Relaxed crystal structures

MnFe2ReO6 (R3), relaxed in r2SCAN+U:
{"group": "R3", "cell": {"a": 5.169, "c": 13.974}, "sites": [["Fe", "3a", 0, 0, 0.148], ["Fe", "3a", 0, 0, 0.6395], ["Mn", "3a", 0, 0, 0.3596], ["Re", "3a", 0, 0, 0.8462], ["O", "9b", 0.315, 0, 0.2464], ["O", "9b", 0.6926, 0.9789, 0.7514]]}
